Relaxed structures from a DFT study of the reaction O-H* + (O)2Sn(NMe2)2* → (O)3Sn(NMe2)* + HNMe2 (later ligand exchange; following O-H* + Sn(NMe2)4 → O-Sn(NMe2)3* + HNMe2 and then O-H* + O-Sn(NMe2)3* → (O)2Sn(NMe2)2* + HNMe2; the grafted Sn is bonded to two O of the surface) on hydroxylated rutile SnO2(110), with 4.7 terminal OH and 4.7 bridging OH per nm²

They can include metastable forms and reference structures, such as a clean host or a free molecule. Learned potentials proposed many of the starting structures, and made any amorphous part.

A slab (C4H34N2O108Sn49), relaxed in r2SCAN+rVV10 with the first 90 atoms held:
197
Lattice="11.7086 0 0 4.0184 10.9974 0 0 0 30" pbc="T T F"
H 0.828 0.143 6.003
H 3.453 1.976 6.006
H 6.062 3.806 6
H 8.692 5.643 6.003
H 11.317 7.475 6.007
H 13.927 9.304 6.001
O 2.922 1.295 6.444
O 5.537 3.125 6.444
O 8.164 4.962 6.444
O 10.786 6.794 6.445
O 13.402 8.622 6.445
O 4.319 10.459 6.444
H 6.565 1.755 6.693
H 9.187 3.588 6.692
H 11.807 5.422 6.694
H 2.718 7.256 6.695
H 5.341 9.089 6.694
H 7.963 10.921 6.693
O 7.095 1.01 7.107
O 9.716 2.843 7.107
O 12.337 4.676 7.109
O 3.249 6.51 7.108
O 5.871 8.343 7.108
O 8.492 10.176 7.108
O 9.669 0.12 8.24
O 12.29 1.953 8.241
O 3.202 3.786 8.242
O 5.824 5.618 8.24
O 8.445 7.452 8.241
O 11.066 9.284 8.242
Sn 2.659 1.777 8.392
Sn 5.279 3.61 8.392
Sn 7.901 5.443 8.391
Sn 10.522 7.275 8.392
Sn 13.143 9.109 8.392
Sn 4.056 10.942 8.392
Sn 8.5 1.793 8.464
Sn 11.122 3.626 8.466
Sn 2.034 5.459 8.466
Sn 4.655 7.292 8.465
Sn 7.277 9.125 8.466
Sn 9.898 10.958 8.466
O 4.719 1.633 8.638
O 7.339 3.466 8.635
O 9.961 5.299 8.638
O 12.582 7.132 8.638
O 3.494 8.965 8.635
O 6.116 10.798 8.637
O 7.262 0.776 9.745
O 9.883 2.609 9.745
O 12.504 4.442 9.746
O 3.417 6.274 9.746
O 6.038 8.107 9.745
O 8.659 9.94 9.746
O 11.658 0.071 10.449
O 2.571 1.904 10.45
O 5.192 3.738 10.449
O 7.813 5.57 10.449
O 10.434 7.403 10.45
O 13.056 9.236 10.45
Sn 1.314 0.911 11.747
O 5.114 1.058 11.712
Sn 3.936 2.744 11.747
O 7.735 2.891 11.712
Sn 6.556 4.577 11.747
O 10.356 4.724 11.713
Sn 9.178 6.41 11.747
O 12.977 6.557 11.713
Sn 11.799 8.243 11.747
O 3.89 8.39 11.713
Sn 14.42 10.076 11.748
O 6.511 10.223 11.714
Sn 7.173 0.904 11.802
Sn 9.794 2.737 11.802
Sn 12.415 4.57 11.802
Sn 3.328 6.403 11.802
Sn 5.949 8.236 11.802
Sn 8.57 10.069 11.802
O 9.226 0.759 11.857
O 11.847 2.592 11.857
O 2.76 4.425 11.858
O 5.381 6.258 11.858
O 8.002 8.091 11.858
O 10.623 9.924 11.857
O 2.657 1.782 13.054
O 5.278 3.615 13.054
O 7.899 5.448 13.054
O 10.52 7.28 13.054
O 13.141 9.114 13.054
O 4.054 10.947 13.054
O 7.13 0.96 13.846
O 9.743 2.807 13.845
O 12.367 4.644 13.847
O 3.281 6.48 13.85
O 5.907 8.298 13.852
O 8.528 10.125 13.851
O 12.261 1.997 15.037
O 3.177 3.84 15.037
Sn 11.705 0.021 15.101
O 9.65 0.164 15.064
Sn 8.465 1.844 15.147
Sn 2.612 1.853 15.093
Sn 5.224 3.676 15.115
Sn 7.847 5.511 15.099
O 5.792 5.658 15.068
Sn 10.472 7.345 15.095
O 8.416 7.491 15.06
Sn 13.099 9.181 15.09
O 11.042 9.326 15.063
Sn 5.841 0.008 15.161
O 4.671 1.693 15.162
O 7.283 3.527 15.189
Sn 11.089 3.677 15.15
O 9.907 5.359 15.186
Sn 13.713 5.515 15.158
O 12.532 7.197 15.177
Sn 4.626 7.345 15.157
O 3.451 9.034 15.193
Sn 7.243 9.175 15.162
O 6.067 10.858 15.177
O 7.204 0.863 16.446
O 9.823 2.691 16.446
O 12.449 4.525 16.45
O 3.352 6.393 16.464
O 5.974 8.198 16.471
O 8.584 10.033 16.468
O 2.541 1.96 17.117
O 10.402 7.442 17.146
O 13.053 9.273 17.143
O 11.66 0.133 17.167
O 5.121 3.757 17.18
O 7.759 5.615 17.156
O 5.067 1.101 18.307
O 7.687 2.94 18.29
O 10.311 4.781 18.293
O 12.924 6.619 18.276
Sn 6.507 4.595 18.427
Sn 9.152 6.436 18.418
Sn 11.773 8.288 18.411
O 3.886 8.475 18.423
Sn 14.394 10.144 18.401
O 6.462 10.251 18.416
Sn 1.32 0.993 18.451
Sn 7.121 0.963 18.502
Sn 3.861 2.755 18.508
Sn 9.744 2.802 18.502
Sn 12.38 4.632 18.508
Sn 3.282 6.481 18.524
Sn 5.955 8.247 18.537
Sn 8.526 10.143 18.54
O 9.194 0.794 18.63
O 11.798 2.645 18.633
O 5.347 6.269 18.628
O 8.013 8.106 18.617
O 10.63 9.951 18.576
O 2.739 4.494 18.654
O 2.628 1.779 19.756
O 5.318 3.565 19.824
O 7.922 5.399 19.787
O 10.546 7.254 19.796
O 13.179 9.081 19.785
O 4.011 10.977 19.805
H 5.846 2.818 20.222
H 8.444 4.663 20.207
H 11.08 6.511 20.2
H 13.691 8.299 20.165
O 6.881 1.369 20.475
O 9.496 3.212 20.48
O 12.107 5.102 20.473
O 2.928 6.937 20.477
O 8.595 10.32 20.547
O 5.894 8.396 20.571
H 6.269 0.695 20.816
H 8.879 2.562 20.849
H 2.333 6.264 20.841
H 11.515 4.445 20.867
H 8.75 9.431 20.887
H 2.661 0.602 21.197
Sn 4.739 9.77 21.216
H 0.73 1.891 21.607
N 2.067 0.306 21.999
H 10.236 0.492 22.189
H 13.156 10.11 22.177
C 1.322 1.509 22.438
H 2.029 2.282 22.743
H 7.428 9.861 22.73
C 14.009 10.557 22.7
H 13.978 7.896 22.828
N 15.167 9.664 22.752
C 6.929 10.76 23.082
H 3.973 7.675 23.232
H 0.676 1.243 23.274
C 3.131 8.362 23.32
H 3.665 0.497 23.367
H 13.704 10.799 23.725
H 6.298 10.531 23.942
H 14.603 8.49 24.383

A slab (C2H27NO108Sn49), relaxed in r2SCAN+rVV10 with the first 90 atoms held:
187
Lattice="11.7086 0 0 4.0184 10.9974 0 0 0 30" pbc="T T F"
H 0.828 0.143 6.003
H 3.453 1.976 6.006
H 6.062 3.806 6
H 8.692 5.643 6.003
H 11.317 7.475 6.007
H 13.927 9.304 6.001
O 2.922 1.295 6.444
O 5.537 3.125 6.444
O 8.164 4.962 6.444
O 10.786 6.794 6.445
O 13.402 8.622 6.445
O 4.319 10.459 6.444
H 6.565 1.755 6.693
H 9.187 3.588 6.692
H 11.807 5.422 6.694
H 2.718 7.256 6.695
H 5.341 9.089 6.694
H 7.963 10.921 6.693
O 7.095 1.01 7.107
O 9.716 2.843 7.107
O 12.337 4.676 7.109
O 3.249 6.51 7.108
O 5.871 8.343 7.108
O 8.492 10.176 7.108
O 9.669 0.12 8.24
O 12.29 1.953 8.241
O 3.202 3.786 8.242
O 5.824 5.618 8.24
O 8.445 7.452 8.241
O 11.066 9.284 8.242
Sn 2.659 1.777 8.392
Sn 5.279 3.61 8.392
Sn 7.901 5.443 8.391
Sn 10.522 7.275 8.392
Sn 13.143 9.109 8.392
Sn 4.056 10.942 8.392
Sn 8.5 1.793 8.464
Sn 11.122 3.626 8.466
Sn 2.034 5.459 8.466
Sn 4.655 7.292 8.465
Sn 7.277 9.125 8.466
Sn 9.898 10.958 8.466
O 4.719 1.633 8.638
O 7.339 3.466 8.635
O 9.961 5.299 8.638
O 12.582 7.132 8.638
O 3.494 8.965 8.635
O 6.116 10.798 8.637
O 7.262 0.776 9.745
O 9.883 2.609 9.745
O 12.504 4.442 9.746
O 3.417 6.274 9.746
O 6.038 8.107 9.745
O 8.659 9.94 9.746
O 11.658 0.071 10.449
O 2.571 1.904 10.45
O 5.192 3.738 10.449
O 7.813 5.57 10.449
O 10.434 7.403 10.45
O 13.056 9.236 10.45
Sn 1.314 0.911 11.747
O 5.114 1.058 11.712
Sn 3.936 2.744 11.747
O 7.735 2.891 11.712
Sn 6.556 4.577 11.747
O 10.356 4.724 11.713
Sn 9.178 6.41 11.747
O 12.977 6.557 11.713
Sn 11.799 8.243 11.747
O 3.89 8.39 11.713
Sn 14.42 10.076 11.748
O 6.511 10.223 11.714
Sn 7.173 0.904 11.802
Sn 9.794 2.737 11.802
Sn 12.415 4.57 11.802
Sn 3.328 6.403 11.802
Sn 5.949 8.236 11.802
Sn 8.57 10.069 11.802
O 9.226 0.759 11.857
O 11.847 2.592 11.857
O 2.76 4.425 11.858
O 5.381 6.258 11.858
O 8.002 8.091 11.858
O 10.623 9.924 11.857
O 2.657 1.782 13.054
O 5.278 3.615 13.054
O 7.899 5.448 13.054
O 10.52 7.28 13.054
O 13.141 9.114 13.054
O 4.054 10.947 13.054
O 7.128 0.979 13.843
O 9.745 2.81 13.847
O 12.366 4.643 13.846
O 8.518 10.131 13.844
O 3.287 6.476 13.854
O 5.896 8.295 13.856
O 9.636 0.167 15.021
O 3.177 3.836 15.022
Sn 5.85 0.015 15.13
Sn 11.689 0.01 15.079
Sn 2.617 1.857 15.078
O 12.265 1.995 15.068
Sn 5.221 3.681 15.126
Sn 7.848 5.512 15.101
O 5.793 5.658 15.073
Sn 10.476 7.352 15.098
O 8.417 7.495 15.058
Sn 7.232 9.168 15.149
Sn 13.1 9.188 15.121
O 11.045 9.334 15.056
O 4.672 1.692 15.167
Sn 8.465 1.845 15.155
O 7.28 3.526 15.194
Sn 11.088 3.682 15.152
O 9.908 5.367 15.191
Sn 13.715 5.517 15.154
O 12.535 7.204 15.19
Sn 4.621 7.343 15.184
O 3.445 9.023 15.174
O 6.066 10.864 15.2
O 9.818 2.692 16.447
O 12.454 4.528 16.441
O 8.601 10.033 16.426
O 7.199 0.848 16.457
O 3.365 6.347 16.475
O 5.977 8.211 16.49
O 11.586 0.105 17.109
O 2.564 1.996 17.115
O 10.405 7.49 17.15
O 5.105 3.741 17.201
O 7.747 5.623 17.154
O 13.064 9.329 17.192
O 10.292 4.805 18.25
O 12.933 6.618 18.237
Sn 1.207 1.069 18.27
O 5.069 1.08 18.349
O 7.672 2.94 18.273
O 3.867 8.432 18.345
Sn 6.497 4.598 18.434
Sn 9.148 6.455 18.409
Sn 11.806 8.297 18.427
Sn 8.564 10.109 18.446
O 6.492 10.313 18.397
Sn 7.149 0.961 18.518
Sn 9.722 2.828 18.504
Sn 12.354 4.671 18.497
Sn 3.28 6.453 18.547
Sn 14.463 10.133 18.546
Sn 3.857 2.722 18.555
O 11.776 2.705 18.572
O 8.013 8.128 18.59
Sn 5.912 8.258 18.579
O 9.222 0.804 18.674
O 2.717 4.436 18.694
O 5.346 6.265 18.669
O 10.616 9.955 18.681
O 0.195 0.026 19.733
O 2.555 1.589 19.759
O 5.3 3.542 19.839
O 7.914 5.415 19.773
O 10.55 7.265 19.782
O 13.19 9.063 19.83
H 5.846 2.811 20.248
H 8.444 4.687 20.207
H 11.069 6.521 20.208
H 13.706 8.289 20.234
O 6.932 1.454 20.475
O 9.498 3.306 20.457
O 12.075 5.128 20.453
O 2.891 6.891 20.474
O 5.909 8.688 20.518
O 8.287 10.344 20.531
Sn 6.14 10.635 20.695
H 2.298 6.217 20.838
H 8.967 2.624 20.894
H 11.519 4.453 20.868
H 6.468 0.759 20.958
H 8.463 9.494 20.962
H 2.626 2.143 22.388
N 1.879 0.188 22.618
H 0.865 2.077 22.59
C 1.817 1.617 22.895
H 4.844 9.398 22.992
H 15.52 10.845 22.992
C 4.804 10.455 23.259
H 1.93 1.766 23.975
H 4.917 10.54 24.345

A slab (C2H27NO108Sn49), relaxed in r2SCAN+rVV10 with the first 90 atoms held:
187
Lattice="11.7086 0 0 4.0184 10.9974 0 0 0 30" pbc="T T F"
H 0.828 0.143 6.003
H 3.453 1.976 6.006
H 6.062 3.806 6
H 8.692 5.643 6.003
H 11.317 7.475 6.007
H 13.927 9.304 6.001
O 2.922 1.295 6.444
O 5.537 3.125 6.444
O 8.164 4.962 6.444
O 10.786 6.794 6.445
O 13.402 8.622 6.445
O 4.319 10.459 6.444
H 6.565 1.755 6.693
H 9.187 3.588 6.692
H 11.807 5.422 6.694
H 2.718 7.256 6.695
H 5.341 9.089 6.694
H 7.963 10.921 6.693
O 7.095 1.01 7.107
O 9.716 2.843 7.107
O 12.337 4.676 7.109
O 3.249 6.51 7.108
O 5.871 8.343 7.108
O 8.492 10.176 7.108
O 9.669 0.12 8.24
O 12.29 1.953 8.241
O 3.202 3.786 8.242
O 5.824 5.618 8.24
O 8.445 7.452 8.241
O 11.066 9.284 8.242
Sn 2.659 1.777 8.392
Sn 5.279 3.61 8.392
Sn 7.901 5.443 8.391
Sn 10.522 7.275 8.392
Sn 13.143 9.109 8.392
Sn 4.056 10.942 8.392
Sn 8.5 1.793 8.464
Sn 11.122 3.626 8.466
Sn 2.034 5.459 8.466
Sn 4.655 7.292 8.465
Sn 7.277 9.125 8.466
Sn 9.898 10.958 8.466
O 4.719 1.633 8.638
O 7.339 3.466 8.635
O 9.961 5.299 8.638
O 12.582 7.132 8.638
O 3.494 8.965 8.635
O 6.116 10.798 8.637
O 7.262 0.776 9.745
O 9.883 2.609 9.745
O 12.504 4.442 9.746
O 3.417 6.274 9.746
O 6.038 8.107 9.745
O 8.659 9.94 9.746
O 11.658 0.071 10.449
O 2.571 1.904 10.45
O 5.192 3.738 10.449
O 7.813 5.57 10.449
O 10.434 7.403 10.45
O 13.056 9.236 10.45
Sn 1.314 0.911 11.747
O 5.114 1.058 11.712
Sn 3.936 2.744 11.747
O 7.735 2.891 11.712
Sn 6.556 4.577 11.747
O 10.356 4.724 11.713
Sn 9.178 6.41 11.747
O 12.977 6.557 11.713
Sn 11.799 8.243 11.747
O 3.89 8.39 11.713
Sn 14.42 10.076 11.748
O 6.511 10.223 11.714
Sn 7.173 0.904 11.802
Sn 9.794 2.737 11.802
Sn 12.415 4.57 11.802
Sn 3.328 6.403 11.802
Sn 5.949 8.236 11.802
Sn 8.57 10.069 11.802
O 9.226 0.759 11.857
O 11.847 2.592 11.857
O 2.76 4.425 11.858
O 5.381 6.258 11.858
O 8.002 8.091 11.858
O 10.623 9.924 11.857
O 2.657 1.782 13.054
O 5.278 3.615 13.054
O 7.899 5.448 13.054
O 10.52 7.28 13.054
O 13.141 9.114 13.054
O 4.054 10.947 13.054
O 7.128 0.976 13.844
O 9.744 2.809 13.847
O 12.366 4.642 13.845
O 8.519 10.13 13.845
O 3.287 6.478 13.853
O 5.898 8.296 13.856
O 9.637 0.166 15.024
O 3.178 3.837 15.019
Sn 5.85 0.014 15.135
Sn 11.69 0.01 15.081
Sn 2.618 1.857 15.075
O 12.264 1.994 15.068
Sn 5.221 3.68 15.126
Sn 7.847 5.512 15.101
O 5.793 5.658 15.073
Sn 10.476 7.351 15.099
O 8.417 7.495 15.06
Sn 13.099 9.188 15.121
O 11.044 9.333 15.058
O 4.674 1.692 15.164
Sn 8.464 1.844 15.155
O 7.28 3.526 15.194
Sn 11.087 3.681 15.152
O 9.907 5.366 15.19
Sn 13.715 5.517 15.153
O 12.535 7.203 15.19
Sn 4.622 7.342 15.181
O 3.445 9.024 15.176
Sn 7.234 9.169 15.151
O 6.065 10.863 15.2
O 9.817 2.691 16.446
O 12.453 4.528 16.44
O 8.597 10.036 16.433
O 7.2 0.848 16.46
O 3.364 6.35 16.473
O 5.978 8.208 16.486
O 11.588 0.106 17.116
O 2.57 1.998 17.105
O 10.406 7.489 17.15
O 5.107 3.738 17.201
O 7.747 5.622 17.154
O 13.064 9.328 17.192
O 10.291 4.803 18.249
O 12.931 6.619 18.235
Sn 1.217 1.073 18.266
O 7.674 2.937 18.276
O 3.869 8.434 18.343
O 5.071 1.08 18.359
Sn 6.498 4.595 18.433
Sn 9.149 6.454 18.407
Sn 11.805 8.298 18.429
O 6.483 10.307 18.402
Sn 7.15 0.957 18.521
Sn 9.724 2.826 18.503
Sn 12.355 4.671 18.496
Sn 3.278 6.455 18.545
Sn 8.555 10.115 18.46
Sn 14.464 10.13 18.545
Sn 3.856 2.724 18.558
O 11.776 2.704 18.568
O 8.014 8.126 18.589
Sn 5.915 8.249 18.571
O 9.227 0.8 18.676
O 2.717 4.441 18.69
O 5.344 6.261 18.663
O 10.613 9.954 18.686
O 0.203 0.032 19.741
O 2.557 1.6 19.741
O 5.304 3.545 19.84
O 7.915 5.413 19.772
O 10.55 7.263 19.783
O 13.194 9.062 19.829
H 8.446 4.687 20.207
H 11.069 6.518 20.206
H 13.71 8.288 20.235
H 5.846 2.813 20.25
O 6.942 1.454 20.477
O 9.509 3.297 20.46
O 12.07 5.123 20.453
O 2.889 6.896 20.47
O 5.901 8.662 20.516
O 8.269 10.307 20.547
Sn 6.084 10.607 20.702
H 2.301 6.221 20.84
H 8.968 2.619 20.892
H 11.504 4.45 20.86
H 8.428 9.43 20.928
H 6.495 0.752 20.967
H 12.083 1.759 21.917
H 1.934 2.438 22.426
N 1.743 0.302 22.566
C 1.194 1.652 22.63
H 3.693 0.789 23.334
H 7.226 10.076 23.45
C 2.845 0.108 23.498
H 0.792 1.812 23.637
H 2.475 0.279 24.514

A slab (C2H27NO108Sn49), relaxed in r2SCAN+rVV10 with the first 90 atoms held:
187
Lattice="11.7086 0 0 4.0184 10.9974 0 0 0 30" pbc="T T F"
H 0.828 0.143 6.003
H 3.453 1.976 6.006
H 6.062 3.806 6
H 8.692 5.643 6.003
H 11.317 7.475 6.007
H 13.927 9.304 6.001
O 2.922 1.295 6.444
O 5.537 3.125 6.444
O 8.164 4.962 6.444
O 10.786 6.794 6.445
O 13.402 8.622 6.445
O 4.319 10.459 6.444
H 6.565 1.755 6.693
H 9.187 3.588 6.692
H 11.807 5.422 6.694
H 2.718 7.256 6.695
H 5.341 9.089 6.694
H 7.963 10.921 6.693
O 7.095 1.01 7.107
O 9.716 2.843 7.107
O 12.337 4.676 7.109
O 3.249 6.51 7.108
O 5.871 8.343 7.108
O 8.492 10.176 7.108
O 9.669 0.12 8.24
O 12.29 1.953 8.241
O 3.202 3.786 8.242
O 5.824 5.618 8.24
O 8.445 7.452 8.241
O 11.066 9.284 8.242
Sn 2.659 1.777 8.392
Sn 5.279 3.61 8.392
Sn 7.901 5.443 8.391
Sn 10.522 7.275 8.392
Sn 13.143 9.109 8.392
Sn 4.056 10.942 8.392
Sn 8.5 1.793 8.464
Sn 11.122 3.626 8.466
Sn 2.034 5.459 8.466
Sn 4.655 7.292 8.465
Sn 7.277 9.125 8.466
Sn 9.898 10.958 8.466
O 4.719 1.633 8.638
O 7.339 3.466 8.635
O 9.961 5.299 8.638
O 12.582 7.132 8.638
O 3.494 8.965 8.635
O 6.116 10.798 8.637
O 7.262 0.776 9.745
O 9.883 2.609 9.745
O 12.504 4.442 9.746
O 3.417 6.274 9.746
O 6.038 8.107 9.745
O 8.659 9.94 9.746
O 11.658 0.071 10.449
O 2.571 1.904 10.45
O 5.192 3.738 10.449
O 7.813 5.57 10.449
O 10.434 7.403 10.45
O 13.056 9.236 10.45
Sn 1.314 0.911 11.747
O 5.114 1.058 11.712
Sn 3.936 2.744 11.747
O 7.735 2.891 11.712
Sn 6.556 4.577 11.747
O 10.356 4.724 11.713
Sn 9.178 6.41 11.747
O 12.977 6.557 11.713
Sn 11.799 8.243 11.747
O 3.89 8.39 11.713
Sn 14.42 10.076 11.748
O 6.511 10.223 11.714
Sn 7.173 0.904 11.802
Sn 9.794 2.737 11.802
Sn 12.415 4.57 11.802
Sn 3.328 6.403 11.802
Sn 5.949 8.236 11.802
Sn 8.57 10.069 11.802
O 9.226 0.759 11.857
O 11.847 2.592 11.857
O 2.76 4.425 11.858
O 5.381 6.258 11.858
O 8.002 8.091 11.858
O 10.623 9.924 11.857
O 2.657 1.782 13.054
O 5.278 3.615 13.054
O 7.899 5.448 13.054
O 10.52 7.28 13.054
O 13.141 9.114 13.054
O 4.054 10.947 13.054
O 7.129 0.976 13.844
O 9.744 2.81 13.847
O 12.366 4.643 13.845
O 8.519 10.13 13.845
O 3.286 6.478 13.853
O 5.897 8.295 13.856
O 9.637 0.166 15.025
O 3.178 3.837 15.019
Sn 5.85 0.015 15.134
Sn 11.69 0.011 15.081
Sn 2.617 1.857 15.075
O 12.264 1.994 15.066
Sn 5.221 3.68 15.125
Sn 7.847 5.512 15.101
O 5.793 5.658 15.073
Sn 10.476 7.351 15.099
O 8.417 7.495 15.059
Sn 7.234 9.169 15.15
Sn 13.099 9.188 15.121
O 11.044 9.333 15.058
O 4.674 1.692 15.165
Sn 8.464 1.844 15.156
O 7.28 3.526 15.195
Sn 11.087 3.681 15.152
O 9.907 5.366 15.191
Sn 13.715 5.517 15.153
O 12.535 7.204 15.189
Sn 4.621 7.343 15.181
O 3.445 9.024 15.177
O 6.065 10.863 15.199
O 9.817 2.691 16.447
O 12.453 4.527 16.44
O 8.597 10.036 16.432
O 7.2 0.847 16.46
O 3.364 6.349 16.473
O 5.978 8.209 16.487
O 11.591 0.108 17.117
O 2.569 1.996 17.104
O 5.107 3.739 17.2
O 7.747 5.623 17.154
O 10.404 7.49 17.15
O 13.062 9.33 17.191
O 12.929 6.619 18.235
Sn 1.219 1.073 18.273
O 7.674 2.937 18.275
O 10.292 4.803 18.25
O 3.868 8.434 18.34
O 5.072 1.079 18.361
Sn 6.498 4.596 18.433
Sn 9.149 6.455 18.408
Sn 11.804 8.298 18.43
O 6.485 10.308 18.405
Sn 7.15 0.958 18.521
Sn 9.724 2.826 18.503
Sn 12.355 4.671 18.497
Sn 3.278 6.455 18.544
Sn 8.556 10.114 18.457
Sn 14.464 10.13 18.542
Sn 3.856 2.725 18.555
O 11.776 2.703 18.572
O 8.013 8.127 18.592
Sn 5.913 8.251 18.571
O 9.227 0.801 18.676
O 2.717 4.443 18.687
O 5.345 6.262 18.664
O 10.612 9.954 18.688
O 0.203 0.023 19.744
O 2.563 1.608 19.74
O 5.303 3.547 19.839
O 7.915 5.413 19.773
O 10.549 7.263 19.784
O 13.194 9.063 19.829
H 8.445 4.686 20.207
H 11.069 6.517 20.207
H 13.711 8.287 20.233
H 5.846 2.816 20.251
O 6.944 1.452 20.479
O 9.5 3.295 20.46
O 12.073 5.124 20.453
O 2.889 6.898 20.468
O 5.893 8.664 20.518
O 8.266 10.298 20.549
Sn 6.093 10.604 20.711
H 2.302 6.222 20.84
H 8.953 2.619 20.887
H 11.514 4.45 20.866
H 8.422 9.417 20.922
H 6.495 0.751 20.967
H 11.656 1.205 22.067
H 1.246 2.411 22.171
N 1.826 0.383 22.561
C 0.857 1.478 22.602
H 3.549 1.647 22.779
C 3.068 0.763 23.224
H 7.799 10.934 23.216
H 12.307 1.666 23.649
H 2.841 0.999 24.27

A slab (C2H27NO108Sn49), relaxed in r2SCAN+rVV10 with the first 90 atoms held:
187
Lattice="11.7086 0 0 4.0184 10.9974 0 0 0 30" pbc="T T F"
H 0.828 0.143 6.003
H 3.453 1.976 6.006
H 6.062 3.806 6
H 8.692 5.643 6.003
H 11.317 7.475 6.007
H 13.927 9.304 6.001
O 2.922 1.295 6.444
O 5.537 3.125 6.444
O 8.164 4.962 6.444
O 10.786 6.794 6.445
O 13.402 8.622 6.445
O 4.319 10.459 6.444
H 6.565 1.755 6.693
H 9.187 3.588 6.692
H 11.807 5.422 6.694
H 2.718 7.256 6.695
H 5.341 9.089 6.694
H 7.963 10.921 6.693
O 7.095 1.01 7.107
O 9.716 2.843 7.107
O 12.337 4.676 7.109
O 3.249 6.51 7.108
O 5.871 8.343 7.108
O 8.492 10.176 7.108
O 9.669 0.12 8.24
O 12.29 1.953 8.241
O 3.202 3.786 8.242
O 5.824 5.618 8.24
O 8.445 7.452 8.241
O 11.066 9.284 8.242
Sn 2.659 1.777 8.392
Sn 5.279 3.61 8.392
Sn 7.901 5.443 8.391
Sn 10.522 7.275 8.392
Sn 13.143 9.109 8.392
Sn 4.056 10.942 8.392
Sn 8.5 1.793 8.464
Sn 11.122 3.626 8.466
Sn 2.034 5.459 8.466
Sn 4.655 7.292 8.465
Sn 7.277 9.125 8.466
Sn 9.898 10.958 8.466
O 4.719 1.633 8.638
O 7.339 3.466 8.635
O 9.961 5.299 8.638
O 12.582 7.132 8.638
O 3.494 8.965 8.635
O 6.116 10.798 8.637
O 7.262 0.776 9.745
O 9.883 2.609 9.745
O 12.504 4.442 9.746
O 3.417 6.274 9.746
O 6.038 8.107 9.745
O 8.659 9.94 9.746
O 11.658 0.071 10.449
O 2.571 1.904 10.45
O 5.192 3.738 10.449
O 7.813 5.57 10.449
O 10.434 7.403 10.45
O 13.056 9.236 10.45
Sn 1.314 0.911 11.747
O 5.114 1.058 11.712
Sn 3.936 2.744 11.747
O 7.735 2.891 11.712
Sn 6.556 4.577 11.747
O 10.356 4.724 11.713
Sn 9.178 6.41 11.747
O 12.977 6.557 11.713
Sn 11.799 8.243 11.747
O 3.89 8.39 11.713
Sn 14.42 10.076 11.748
O 6.511 10.223 11.714
Sn 7.173 0.904 11.802
Sn 9.794 2.737 11.802
Sn 12.415 4.57 11.802
Sn 3.328 6.403 11.802
Sn 5.949 8.236 11.802
Sn 8.57 10.069 11.802
O 9.226 0.759 11.857
O 11.847 2.592 11.857
O 2.76 4.425 11.858
O 5.381 6.258 11.858
O 8.002 8.091 11.858
O 10.623 9.924 11.857
O 2.657 1.782 13.054
O 5.278 3.615 13.054
O 7.899 5.448 13.054
O 10.52 7.28 13.054
O 13.141 9.114 13.054
O 4.054 10.947 13.054
O 7.127 0.978 13.843
O 9.748 2.811 13.847
O 12.366 4.642 13.849
O 8.52 10.134 13.842
O 3.284 6.475 13.854
O 5.895 8.294 13.852
O 9.634 0.165 15.022
O 3.177 3.833 15.021
Sn 5.851 0.015 15.133
Sn 11.689 0.014 15.076
Sn 2.618 1.856 15.079
O 12.268 1.999 15.068
Sn 5.22 3.68 15.127
Sn 7.846 5.514 15.101
O 5.79 5.658 15.072
Sn 10.479 7.35 15.102
O 8.421 7.496 15.056
Sn 7.236 9.169 15.138
Sn 13.098 9.187 15.123
O 11.043 9.333 15.052
O 4.673 1.691 15.167
Sn 8.465 1.845 15.151
O 7.279 3.527 15.195
Sn 11.09 3.685 15.162
O 9.906 5.367 15.189
Sn 13.714 5.513 15.157
O 12.537 7.203 15.195
Sn 4.617 7.343 15.181
O 3.444 9.025 15.171
O 6.066 10.863 15.198
O 9.818 2.685 16.442
O 8.597 10.033 16.429
O 7.198 0.847 16.457
O 12.452 4.542 16.458
O 3.361 6.341 16.474
O 5.992 8.203 16.47
O 11.587 0.12 17.103
O 2.568 1.993 17.117
O 5.101 3.738 17.203
O 7.744 5.629 17.151
O 10.416 7.488 17.156
O 13.049 9.322 17.193
O 10.282 4.799 18.218
Sn 1.205 1.075 18.273
O 7.67 2.937 18.264
O 12.953 6.624 18.319
O 3.878 8.447 18.252
O 5.067 1.077 18.364
Sn 6.5 4.594 18.427
Sn 9.151 6.452 18.41
O 6.488 10.305 18.412
Sn 7.149 0.959 18.519
Sn 9.72 2.826 18.494
Sn 12.35 4.674 18.53
Sn 3.287 6.456 18.547
Sn 5.911 8.255 18.542
Sn 11.804 8.295 18.452
Sn 8.563 10.107 18.451
Sn 14.463 10.129 18.523
Sn 3.852 2.724 18.566
O 11.772 2.704 18.567
O 8.008 8.126 18.595
O 9.222 0.801 18.663
O 2.716 4.444 18.705
O 5.354 6.263 18.663
O 10.612 9.954 18.699
O 0.186 0.021 19.726
O 2.553 1.58 19.76
O 5.304 3.545 19.84
O 7.911 5.411 19.771
O 10.546 7.252 19.787
O 13.206 9.07 19.831
H 8.441 4.682 20.204
H 11.06 6.487 20.21
H 13.741 8.308 20.234
H 5.85 2.815 20.251
O 9.488 3.302 20.449
O 6.949 1.461 20.476
O 11.947 5.091 20.457
O 3.031 6.984 20.474
O 5.811 8.651 20.497
O 8.251 10.308 20.537
Sn 6.112 10.603 20.685
H 11.334 4.424 20.803
H 3.872 7.325 20.815
H 8.955 2.62 20.883
H 6.511 0.762 20.975
H 8.454 9.467 20.971
H 2.689 2.08 22.4
N 1.858 0.154 22.612
H 0.926 2.088 22.556
C 1.848 1.588 22.885
H 15.476 10.88 22.925
H 4.763 9.406 23.007
C 4.741 10.473 23.236
H 1.939 1.731 23.967
H 4.821 10.589 24.322
